Relaxed structures: Fd-3m C(100) on P63/mmc MoTe2(0001)

5 cells of C(100) on 3 of MoTe2(0001), with [001] along [11-20]; the film is strained by +3.5% and −0.4% in the plane and −0.2% along its normal. The learned potential PET-MAD placed the film on the substrate, for up to three pairs of terminations. DFT then relaxed up to 6 Å on each side of the interface, with the rest of the substrate held and the rest of the film rigid, and the same atoms of each slab alone.

The strained slab of Fd-3m C(100) alone (C80H10), relaxed in r2SCAN+rVV10:
90
Lattice="3.5458 0 0 -1.7729 9.2123 0 0 0 28" pbc="T T F"
C 2.844 0.388 6.881
C 2.313 3.548 7.029
C 1.282 6.192 7.028
C -1.3 7.19 7.025
C 1.349 2.551 7.051
C 1.884 1.209 7.659
C 0.057 3.049 7.711
C 1.796 4.872 7.691
C -0.01 6.695 7.702
C 1.672 8.503 7.654
C 0.907 0.291 8.564
C 0.857 4.027 8.637
C -0.815 5.723 8.635
C 0.811 7.668 8.646
C 2.774 2.088 8.651
C 0.041 1.171 9.51
C 1.806 3.041 9.511
C 1.772 6.709 9.507
C -0.014 8.574 9.504
C 0.02 4.875 9.555
C 2.673 0.269 10.4
C 0.92 2.109 10.399
C 2.677 3.952 10.416
C 0.904 5.799 10.415
C -0.889 7.642 10.396
C 1.789 1.19 11.292
C 0.016 3.032 11.292
C 1.789 4.875 11.292
C 0.016 6.717 11.292
C 1.789 8.56 11.292
C 0.902 0.269 12.18
C 2.675 2.111 12.18
C 0.902 3.954 12.18
C -0.871 5.796 12.18
C 0.902 7.638 12.18
C 0.016 1.19 13.068
C 1.789 3.032 13.068
C 0.016 4.875 13.068
C 1.789 6.717 13.068
C 0.016 8.56 13.068
C 2.675 0.269 13.956
C 0.902 2.111 13.956
C 2.675 3.954 13.956
C 0.902 5.796 13.956
C -0.871 7.638 13.956
C 1.789 1.19 14.844
C 0.016 3.032 14.844
C 1.789 4.875 14.844
C 0.016 6.717 14.844
C 1.789 8.56 14.844
C 0.902 0.269 15.732
C 2.675 2.111 15.732
C 0.902 3.954 15.732
C -0.871 5.796 15.732
C 0.902 7.638 15.732
C 0.016 1.19 16.616
C 1.788 3.033 16.616
C 0.016 4.875 16.616
C 1.788 6.718 16.616
C 0.016 8.56 16.616
C 2.676 0.269 17.502
C 0.903 2.112 17.502
C 2.676 3.954 17.502
C 0.903 5.797 17.502
C -0.87 7.639 17.502
C 1.788 1.189 18.382
C 0.015 3.031 18.382
C 1.788 4.874 18.382
C 0.015 6.716 18.382
C 1.788 8.559 18.382
C 0.9 0.263 19.28
C 2.673 2.105 19.28
C 0.9 3.948 19.28
C -0.873 5.79 19.28
C 0.9 7.633 19.28
C 0.118 1.292 20.113
C 1.891 3.134 20.113
C 0.118 4.977 20.113
C 1.891 6.819 20.113
C 0.118 8.662 20.113
H 2.647 0.107 20.387
H 0.875 1.949 20.387
H 2.647 3.792 20.387
H 0.875 5.634 20.387
H -0.898 7.476 20.387
H 3.328 1.026 21.115
H 1.556 2.869 21.115
H -0.218 4.711 21.115
H 1.556 6.554 21.115
H -0.218 8.396 21.115
